Relaxed structures from a DFT study of Rh on Mo's site at the 1/2⟨111⟩ 71° mixed dislocation in Mo (Im-3m)

They can include metastable forms and reference structures, such as a clean host or a free molecule. Learned potentials proposed many of the starting structures, and made any amorphous part.

The defect in the dipole's cell (Mo608Rh), relaxed in PBEsol with the first 411 atoms held:
609
Lattice="37.2058 0 -0.4518 1.2365 31.0146 0.4354 0 0 8.1315" pbc="T T T"
Mo 25.064 1.937 -0.149
Mo 32.927 1.933 -0.083
Mo 28.993 4.07 -0.117
Mo 36.82 4.25 -0.085
Mo 21.181 4.267 -0.144
Mo 25.13 6.333 -0.12
Mo 32.86 6.316 -0.112
Mo 17.371 6.608 -0.111
Mo 28.992 8.49 -0.117
Mo 36.648 8.634 -0.127
Mo 21.357 8.67 -0.1
Mo 13.905 9.036 0.001
Mo 17.725 11.089 -0.047
Mo 14.124 13.567 0.037
Mo 17.855 15.637 0.018
Mo 10.41 11.468 0.111
Mo 10.399 15.875 0.106
Mo 6.924 9.01 0.228
Mo 6.688 13.537 0.182
Mo 22.271 30.952 0.219
Mo 3.434 6.584 0.337
Mo 3.089 11.046 0.273
Mo 30.23 30.675 0.32
Mo 3.693 2.279 0.429
Mo 7.634 4.643 0.438
Mo 38.205 30.953 0.424
Mo 7.77 0.3 0.521
Mo 15.705 0.194 0.643
Mo 11.747 2.535 0.604
Mo 19.779 2.158 0.719
Mo 15.888 4.507 0.737
Mo 11.963 6.821 0.708
Mo 27.685 1.873 0.775
Mo 35.569 2.031 0.842
Mo 31.592 4.093 0.797
Mo 23.794 4.17 0.767
Mo 27.705 6.286 0.785
Mo 35.445 6.386 0.794
Mo 19.969 6.503 0.786
Mo 31.546 8.502 0.784
Mo 23.896 8.584 0.795
Mo 16.336 8.886 0.841
Mo 20.198 10.967 0.831
Mo 16.582 13.432 0.902
Mo 5.072 28.987 0.946
Mo 9.275 9.206 1.041
Mo 12.848 11.391 0.952
Mo 9.16 13.642 1.036
Mo 12.898 15.846 0.98
Mo 16.654 17.957 0.961
Mo 9.136 18.08 1.014
Mo 5.331 20.204 1.024
Mo 12.914 20.298 0.997
Mo 16.745 22.435 0.993
Mo 9.094 22.517 1.004
Mo 5.196 24.632 0.994
Mo 12.935 24.733 1.003
Mo 16.847 26.849 1.021
Mo 9.049 26.926 0.991
Mo 12.955 29.146 1.013
Mo 5.542 11.198 1.137
Mo 5.418 15.718 1.07
Mo 20.862 28.861 1.069
Mo 24.936 30.825 1.146
Mo 6.079 6.699 1.244
Mo 1.978 8.735 1.219
Mo 2.253 4.361 1.279
Mo 32.871 30.719 1.268
Mo 2.436 0.066 1.365
Mo 6.379 2.417 1.367
Mo 36.948 28.74 1.36
Mo 10.411 0.344 1.469
Mo 10.405 4.759 1.465
Mo 18.37 0.067 1.57
Mo 22.428 2.039 1.639
Mo 14.434 2.425 1.569
Mo 30.302 1.872 1.702
Mo 26.396 4.1 1.68
Mo 34.199 4.157 1.712
Mo 18.549 4.379 1.656
Mo 30.28 6.28 1.691
Mo 22.553 6.41 1.687
Mo 14.726 6.717 1.691
Mo 26.442 8.519 1.693
Mo 34.1 8.553 1.686
Mo 18.83 8.77 1.719
Mo 22.694 10.862 1.719
Mo 15.277 11.234 1.798
Mo 19.039 13.299 1.776
Mo 19.135 17.845 1.843
Mo 11.562 9.219 1.891
Mo 11.65 13.653 1.893
Mo 7.902 15.827 1.942
Mo 15.384 15.757 1.855
Mo 11.649 18.09 1.903
Mo 15.437 20.244 1.889
Mo 7.852 20.278 1.916
Mo 19.283 22.349 1.888
Mo 3.993 22.384 1.915
Mo 11.648 22.529 1.905
Mo 7.78 24.703 1.9
Mo 15.511 24.686 1.909
Mo 3.821 26.769 1.873
Mo 19.46 26.752 1.932
Mo 11.648 26.949 1.905
Mo 7.714 29.086 1.871
Mo 15.577 29.082 1.937
Mo 7.973 11.368 1.982
Mo 4.231 13.387 2.03
Mo 4.138 17.908 1.959
Mo 23.527 28.731 1.992
Mo 0.83 6.478 2.149
Mo 4.482 8.855 2.097
Mo 0.609 10.919 2.105
Mo 27.591 30.718 2.084
Mo 1.02 2.149 2.216
Mo 4.919 4.491 2.198
Mo 8.834 6.815 2.218
Mo 35.532 30.827 2.206
Mo 5.109 0.192 2.293
Mo 9.07 2.532 2.331
Mo 13.05 0.301 2.416
Mo 17.114 2.289 2.507
Mo 13.177 4.653 2.495
Mo 25.064 1.937 2.562
Mo 32.927 1.933 2.628
Mo 28.993 4.07 2.593
Mo 36.82 4.25 2.625
Mo 21.181 4.267 2.567
Mo 25.13 6.333 2.59
Mo 32.86 6.316 2.599
Mo 17.371 6.608 2.6
Mo 28.992 8.49 2.594
Mo 36.648 8.634 2.584
Mo 21.357 8.67 2.61
Mo 13.905 9.036 2.712
Mo 17.725 11.089 2.663
Mo 14.124 13.567 2.748
Mo 17.855 15.637 2.729
Mo 2.414 28.87 2.735
Mo 10.41 11.467 2.822
Mo 10.399 15.875 2.816
Mo 6.629 18.014 2.839
Mo 14.158 18.044 2.789
Mo 17.947 20.157 2.78
Mo 10.383 20.311 2.812
Mo 6.541 22.465 2.813
Mo 14.199 22.5 2.805
Mo 18.088 24.609 2.811
Mo 10.36 24.739 2.807
Mo 6.441 26.862 2.786
Mo 14.244 26.919 2.819
Mo 10.339 29.147 2.796
Mo 6.924 9.01 2.939
Mo 6.688 13.537 2.893
Mo 18.212 28.98 2.86
Mo 22.271 30.952 2.93
Mo 3.434 6.584 3.047
Mo 3.089 11.046 2.983
Mo 30.23 30.675 3.031
Mo 3.693 2.279 3.139
Mo 7.634 4.643 3.148
Mo 38.205 30.953 3.135
Mo 7.77 0.3 3.232
Mo 11.747 2.535 3.315
Mo 15.705 0.194 3.353
Mo 19.779 2.158 3.43
Mo 15.888 4.507 3.448
Mo 11.963 6.821 3.419
Mo 27.685 1.873 3.485
Mo 31.592 4.093 3.508
Mo 23.794 4.17 3.477
Mo 27.705 6.286 3.495
Mo 35.445 6.386 3.505
Mo 19.969 6.503 3.497
Mo 31.546 8.502 3.495
Mo 23.896 8.584 3.505
Mo 20.198 10.967 3.542
Mo 35.569 2.031 3.553
Mo 16.336 8.886 3.552
Mo 16.582 13.432 3.612
Mo 12.848 11.391 3.662
Mo 9.16 13.642 3.746
Mo 12.898 15.846 3.691
Mo 16.654 17.957 3.672
Mo 9.136 18.08 3.725
Mo 5.331 20.204 3.735
Mo 12.914 20.298 3.707
Mo 16.745 22.435 3.704
Mo 9.094 22.517 3.714
Mo 5.196 24.632 3.704
Mo 12.935 24.733 3.714
Mo 16.847 26.849 3.732
Mo 9.049 26.926 3.701
Mo 5.072 28.987 3.657
Mo 12.955 29.146 3.724
Mo 9.274 9.205 3.752
Mo 5.542 11.198 3.848
Mo 5.418 15.718 3.78
Mo 20.862 28.861 3.78
Mo 1.978 8.735 3.929
Mo 24.936 30.825 3.857
Mo 2.253 4.361 3.99
Mo 6.079 6.699 3.954
Mo 32.871 30.719 3.978
Mo 2.436 0.066 4.075
Mo 6.379 2.417 4.078
Mo 36.948 28.74 4.071
Mo 10.411 0.344 4.179
Mo 10.405 4.759 4.176
Mo 18.37 0.067 4.28
Mo 22.428 2.039 4.349
Mo 14.434 2.425 4.279
Mo 30.302 1.872 4.413
Mo 26.396 4.1 4.39
Mo 34.199 4.157 4.423
Mo 18.549 4.379 4.367
Mo 30.28 6.28 4.402
Mo 22.553 6.41 4.398
Mo 14.726 6.717 4.402
Mo 26.442 8.519 4.404
Mo 34.1 8.553 4.396
Mo 18.83 8.77 4.429
Mo 22.694 10.862 4.429
Mo 15.277 11.234 4.509
Mo 19.039 13.299 4.487
Mo 11.562 9.219 4.602
Mo 11.65 13.653 4.603
Mo 15.384 15.757 4.565
Mo 19.135 17.845 4.553
Mo 11.649 18.09 4.613
Mo 15.437 20.244 4.6
Mo 7.852 20.278 4.627
Mo 19.283 22.349 4.599
Mo 3.993 22.384 4.626
Mo 11.648 22.529 4.616
Mo 7.78 24.703 4.61
Mo 15.511 24.686 4.619
Mo 3.821 26.769 4.584
Mo 19.46 26.752 4.642
Mo 11.648 26.949 4.616
Mo 7.714 29.086 4.581
Mo 15.577 29.082 4.647
Mo 7.973 11.368 4.693
Mo 4.231 13.387 4.741
Mo 7.902 15.827 4.653
Mo 4.138 17.908 4.669
Mo 23.527 28.731 4.703
Mo 4.482 8.855 4.808
Mo 0.609 10.919 4.816
Mo 27.591 30.718 4.794
Mo 1.02 2.149 4.926
Mo 4.919 4.491 4.909
Mo 0.83 6.478 4.86
Mo 8.834 6.815 4.928
Mo 35.532 30.827 4.917
Mo 5.109 0.192 5.004
Mo 9.07 2.532 5.041
Mo 13.05 0.301 5.126
Mo 17.114 2.289 5.218
Mo 13.177 4.653 5.205
Mo 25.064 1.937 5.272
Mo 32.927 1.933 5.338
Mo 28.993 4.07 5.304
Mo 36.82 4.25 5.336
Mo 21.181 4.267 5.277
Mo 25.13 6.333 5.301
Mo 32.86 6.316 5.309
Mo 17.371 6.608 5.31
Mo 28.992 8.49 5.304
Mo 36.648 8.634 5.294
Mo 21.357 8.67 5.321
Mo 13.905 9.036 5.422
Mo 17.725 11.089 5.374
Mo 17.855 15.637 5.439
Mo 2.414 28.87 5.445
Mo 10.41 11.467 5.532
Mo 14.124 13.567 5.459
Mo 10.399 15.875 5.527
Mo 14.158 18.044 5.5
Mo 17.947 20.157 5.49
Mo 10.383 20.311 5.522
Mo 6.541 22.465 5.524
Mo 14.199 22.5 5.516
Mo 18.088 24.609 5.522
Mo 10.36 24.739 5.518
Mo 6.441 26.862 5.497
Mo 14.244 26.919 5.529
Mo 10.339 29.147 5.507
Mo 6.924 9.01 5.649
Mo 6.688 13.537 5.603
Mo 6.629 18.014 5.55
Mo 18.212 28.98 5.57
Mo 22.271 30.952 5.64
Mo 3.089 11.046 5.694
Mo 30.23 30.675 5.741
Mo 3.693 2.279 5.85
Mo 3.434 6.584 5.758
Mo 38.205 30.953 5.845
Mo 7.77 0.3 5.942
Mo 7.634 4.642 5.859
Mo 11.747 2.535 6.025
Mo 15.705 0.194 6.064
Mo 19.779 2.158 6.14
Mo 11.963 6.821 6.129
Mo 27.685 1.873 6.196
Mo 31.592 4.093 6.218
Mo 23.794 4.17 6.188
Mo 15.888 4.507 6.158
Mo 27.705 6.286 6.206
Mo 35.445 6.386 6.215
Mo 19.969 6.503 6.207
Mo 31.546 8.502 6.205
Mo 23.896 8.584 6.216
Mo 35.569 2.031 6.263
Mo 16.336 8.886 6.262
Mo 20.198 10.967 6.252
Mo 16.582 13.432 6.323
Mo 12.848 11.39 6.373
Mo 12.898 15.846 6.401
Mo 16.654 17.957 6.382
Mo 9.136 18.08 6.435
Mo 5.331 20.204 6.445
Mo 12.914 20.298 6.418
Mo 16.745 22.435 6.415
Mo 9.094 22.517 6.425
Mo 5.196 24.632 6.415
Mo 12.935 24.733 6.424
Mo 16.847 26.849 6.442
Mo 9.049 26.926 6.412
Mo 5.072 28.987 6.367
Mo 12.955 29.146 6.434
Mo 9.274 9.206 6.463
Mo 9.16 13.642 6.457
Mo 5.418 15.718 6.491
Mo 20.862 28.861 6.49
Mo 1.978 8.735 6.64
Mo 5.542 11.198 6.558
Mo 24.936 30.826 6.567
Mo 2.253 4.361 6.7
Mo 6.079 6.699 6.665
Mo 32.871 30.719 6.689
Mo 2.436 0.066 6.786
Mo 6.379 2.417 6.789
Mo 36.948 28.74 6.781
Mo 10.411 0.344 6.89
Mo 10.405 4.758 6.887
Mo 18.37 0.067 6.991
Mo 14.434 2.425 6.99
Mo 30.302 1.872 7.124
Mo 22.428 2.039 7.06
Mo 26.396 4.1 7.101
Mo 34.199 4.157 7.134
Mo 18.549 4.379 7.078
Mo 30.28 6.28 7.113
Mo 22.553 6.41 7.109
Mo 14.726 6.717 7.113
Mo 26.442 8.519 7.115
Mo 34.1 8.553 7.107
Mo 18.83 8.77 7.14
Mo 22.694 10.862 7.14
Mo 15.277 11.234 7.22
Mo 19.039 13.299 7.198
Mo 11.562 9.219 7.313
Mo 11.65 13.653 7.314
Mo 15.384 15.757 7.276
Mo 19.135 17.845 7.264
Mo 11.649 18.09 7.324
Mo 15.437 20.244 7.311
Mo 7.852 20.278 7.338
Mo 19.283 22.349 7.31
Mo 3.993 22.384 7.337
Mo 11.648 22.529 7.327
Mo 7.78 24.703 7.321
Mo 15.511 24.686 7.33
Mo 3.821 26.769 7.295
Mo 11.648 26.949 7.327
Mo 7.714 29.086 7.292
Mo 7.973 11.368 7.404
Mo 7.902 15.827 7.364
Mo 4.138 17.908 7.38
Mo 19.46 26.752 7.353
Mo 23.527 28.731 7.413
Mo 15.577 29.082 7.358
Mo 4.482 8.855 7.519
Mo 0.609 10.919 7.527
Mo 4.231 13.387 7.452
Mo 27.591 30.718 7.504
Mo 1.02 2.149 7.637
Mo 4.919 4.491 7.62
Mo 0.83 6.478 7.571
Mo 8.834 6.815 7.639
Mo 35.532 30.827 7.627
Mo 5.109 0.192 7.715
Mo 13.05 0.301 7.837
Mo 9.07 2.532 7.752
Mo 17.114 2.289 7.929
Mo 13.177 4.653 7.916
Mo 14.158 18.044 8.211
Mo 17.947 20.157 8.201
Mo 10.383 20.311 8.233
Mo 6.541 22.465 8.235
Mo 14.199 22.5 8.227
Mo 18.088 24.609 8.233
Mo 10.36 24.739 8.229
Mo 6.441 26.862 8.208
Mo 14.244 26.919 8.24
Mo 2.414 28.87 8.156
Mo 10.339 29.147 8.218
Mo 6.629 18.014 8.261
Mo 18.212 28.98 8.281
Mo 36.502 13.112 -0.171
Mo 32.737 15.194 -0.153
Mo 32.788 10.742 -0.128
Mo 25.204 10.776 -0.101
Mo 28.993 12.932 -0.115
Mo 21.506 13.174 -0.054
Mo 25.259 15.266 -0.068
Mo 28.973 17.333 -0.093
Mo 21.604 17.72 0.011
Mo 25.366 19.784 -0.008
Mo 21.812 22.249 0.07
Mo 25.915 24.298 0.095
Mo 22.092 26.64 0.132
Mo 2.949 15.581 0.201
Mo 26.208 28.593 0.22
Mo 30.236 26.256 0.322
Mo 34.262 28.602 0.421
Mo 34.559 24.318 0.544
Mo 35.221 15.302 0.719
Mo 31.465 17.411 0.729
Mo 35.105 19.823 0.66
Mo 31.361 21.759 0.729
Mo 27.727 10.72 0.792
Mo 35.309 10.815 0.765
Mo 31.505 12.941 0.774
Mo 23.987 13.062 0.827
Mo 27.736 15.159 0.814
Mo 27.833 19.629 0.801
Mo 20.32 15.51 0.894
Mo 24.063 17.587 0.885
Mo 24.309 22.132 0.945
Mo 20.444 20.052 0.957
Mo 1.457 22.284 1.023
Mo 20.672 24.515 1.002
Mo 1.183 26.657 0.961
Mo 1.665 17.777 1.083
Mo 28.668 24.216 1.092
Mo 24.754 26.512 1.052
Mo 1.771 13.242 1.159
Mo 28.895 28.483 1.185
Mo 33.005 26.373 1.349
Mo 37.547 19.973 1.519
Mo 37.206 24.435 1.453
Mo 37.69 15.439 1.589
Mo 33.949 17.481 1.609
Mo 33.708 22.015 1.564
Mo 30.257 10.709 1.687
Mo 26.484 12.978 1.712
Mo 34.011 13.006 1.659
Mo 30.241 15.146 1.682
Mo 26.521 17.457 1.749
Mo 30.237 19.553 1.69
Mo 22.787 15.383 1.77
Mo 22.917 19.93 1.834
Mo 26.742 21.982 1.782
Mo 23.27 24.411 1.899
Mo 27.465 26.365 2.01
Mo 31.57 28.485 2.167
Mo 31.799 24.187 2.272
Mo 35.722 26.528 2.3
Mo 36.156 22.163 2.405
Mo 36.503 13.112 2.54
Mo 32.732 15.207 2.549
Mo 36.408 17.633 2.471
Mo 32.661 19.647 2.521
Mo 32.788 10.742 2.582
Mo 25.205 10.777 2.61
Mo 28.991 12.929 2.597
Mo 25.257 15.262 2.643
Mo 28.994 17.369 2.605
Mo 29.082 21.799 2.608
Mo 21.506 13.175 2.656
Mo 21.604 17.72 2.721
Mo 25.38 19.786 2.69
Mo 2.824 20.099 2.847
Mo 21.812 22.249 2.78
Mo 25.915 24.303 2.806
Mo 2.604 24.54 2.802
Mo 22.093 26.64 2.842
Mo 2.949 15.581 2.911
Mo 26.208 28.592 2.931
Mo 30.236 26.255 3.034
Mo 34.261 28.6 3.131
Mo 34.562 24.322 3.257
Mo 35.222 15.3 3.43
Mo 35.082 19.82 3.373
Mo 27.728 10.721 3.503
Mo 35.309 10.816 3.475
Mo 31.505 12.939 3.484
Mo 23.987 13.063 3.538
Mo 27.749 15.187 3.526
Mo 31.478 17.38 3.464
Mo 27.799 19.625 3.543
Mo 31.365 21.812 3.458
Mo 20.321 15.51 3.605
Mo 24.062 17.588 3.595
Mo 20.444 20.052 3.667
Mo 24.308 22.132 3.655
Mo 1.455 22.283 3.734
Mo 20.672 24.515 3.713
Mo 1.182 26.657 3.672
Mo 1.663 17.776 3.794
Mo 28.685 24.18 3.801
Mo 24.753 26.512 3.762
Mo 1.77 13.243 3.869
Mo 28.895 28.481 3.896
Mo 33.006 26.376 4.056
Mo 37.551 19.973 4.228
Mo 37.207 24.434 4.163
Mo 37.689 15.439 4.3
Mo 33.949 17.487 4.319
Mo 33.712 22.008 4.275
Mo 30.258 10.709 4.398
Mo 26.483 12.977 4.42
Mo 34.01 13.008 4.368
Mo 30.241 15.146 4.393
Mo 30.225 19.552 4.374
Mo 22.787 15.383 4.48
Mo 26.521 17.451 4.458
Mo 22.921 19.93 4.543
Mo 26.747 21.99 4.495
Mo 23.271 24.411 4.609
Mo 27.466 26.362 4.717
Mo 31.57 28.487 4.879
Mo 31.819 24.221 4.981
Mo 35.722 26.528 5.011
Mo 36.155 22.163 5.115
Mo 36.407 17.632 5.181
Mo 32.789 10.741 5.293
Mo 25.204 10.776 5.32
Mo 28.991 12.931 5.306
Mo 36.503 13.111 5.251
Mo 32.745 15.18 5.261
Mo 29.007 17.4 5.34
Mo 32.628 19.649 5.263
Mo 29.085 21.743 5.336
Mo 21.505 13.174 5.366
Mo 25.258 15.264 5.354
Mo 21.602 17.721 5.432
Mo 25.357 19.788 5.403
Mo 21.81 22.25 5.49
Mo 25.917 24.299 5.519
Mo 2.605 24.54 5.513
Mo 2.95 15.581 5.622
Mo 2.825 20.099 5.557
Mo 22.092 26.64 5.553
Mo 26.207 28.594 5.642
Mo 30.235 26.256 5.745
Mo 34.261 28.601 5.843
Mo 34.562 24.317 5.968
Mo 35.219 15.305 6.141
Mo 35.096 19.819 6.071
Mo 27.727 10.722 6.213
Mo 35.309 10.815 6.185
Mo 31.503 12.941 6.195
Mo 23.987 13.063 6.248
Mo 27.744 15.174 6.228
Mo 31.498 17.343 6.162
Mo 27.752 19.627 6.243
Mo 31.383 21.845 6.17
Mo 20.321 15.509 6.315
Mo 24.062 17.586 6.306
Mo 20.445 20.052 6.378
Mo 24.307 22.133 6.365
Mo 1.456 22.284 6.444
Mo 20.672 24.515 6.423
Mo 1.182 26.657 6.382
Mo 1.663 17.776 6.504
Mo 28.68 24.181 6.498
Mo 24.753 26.512 6.472
Mo 1.771 13.242 6.579
Mo 28.894 28.481 6.606
Mo 33.009 26.377 6.772
Mo 37.55 19.973 6.939
Mo 37.206 24.435 6.873
Mo 37.691 15.437 7.01
Mo 33.946 17.487 7.031
Mo 33.713 22 6.985
Mo 30.257 10.709 7.108
Mo 26.482 12.975 7.131
Mo 34.012 13.004 7.081
Mo 30.241 15.148 7.103
Rh 30.231 19.517 7.098
Mo 22.785 15.382 7.191
Mo 26.523 17.457 7.169
Mo 26.74 21.974 7.204
Mo 22.917 19.93 7.255
Mo 23.271 24.412 7.32
Mo 27.463 26.366 7.425
Mo 31.571 28.484 7.589
Mo 31.805 24.189 7.706
Mo 35.722 26.528 7.722
Mo 36.157 22.164 7.826
Mo 36.407 17.631 7.891
Mo 32.709 19.65 7.953
Mo 29.061 21.831 8.026
Mo 2.605 24.54 8.224
Mo 2.824 20.1 8.268
